Relaxed point defects in SrAu2 (Imma)

Each is one defect in a periodic cell, named by the atoms that it adds and removes. Nearby atoms may have rearranged, and its site needn't be the most stable one. Unless it was free, the lattice is the bulk crystal's, which may come from another functional.

One Sr vacancy (Au32Sr15), relaxed in LDA:
47
Lattice="0 -7.2854 -8.0847 9.3284 7.2854 0 18.6567 14.5708 16.1695" pbc="T T T"
Au 4.682 -3.286 -5.331
Sr 11.61 1.821 -4.446
Sr 2.316 -1.812 -3.674
Au 9.328 0.345 -2.716
Au 4.663 0.372 -2.713
Au 9.328 3.298 -2.716
Au 2.31 0.399 -1.279
Au 7 0.351 -1.316
Au 7 3.292 -1.316
Au 11.657 3.292 -1.316
Sr 13.993 5.464 -0.345
Sr 9.328 5.616 -0.302
Sr 9.328 1.821 0.325
Sr 4.672 1.821 0.356
Au 7 4 1.31
Au 11.657 4 1.31
Au 11.694 6.902 1.331
Au 16.328 6.928 1.31
Au 9.328 3.982 2.723
Au 9.328 6.887 2.73
Au 13.975 4 2.754
Au 14.01 6.928 2.754
Sr 16.327 9.107 3.695
Sr 20.986 9.107 3.695
Sr 7.012 5.454 4.411
Sr 11.644 5.454 4.411
Au 13.994 7.657 5.372
Au 18.657 7.67 5.354
Au 18.657 10.543 5.354
Au 13.994 10.556 5.372
Au 11.657 7.637 6.769
Au 16.347 7.685 6.806
Au 16.347 10.529 6.806
Au 20.966 10.529 6.806
Sr 23.321 12.749 7.739
Sr 18.657 12.598 7.783
Sr 13.984 9.107 8.441
Au 16.291 11.311 9.416
Au 21.023 11.311 9.416
Au 20.986 14.214 9.395
Au 25.619 14.188 9.416
Au 18.657 11.327 10.815
Au 18.657 14.231 10.808
Au 23.303 14.214 10.839
Sr 25.704 16.392 11.723
Sr 16.341 12.759 12.496
Au 23.32 17.842 13.457
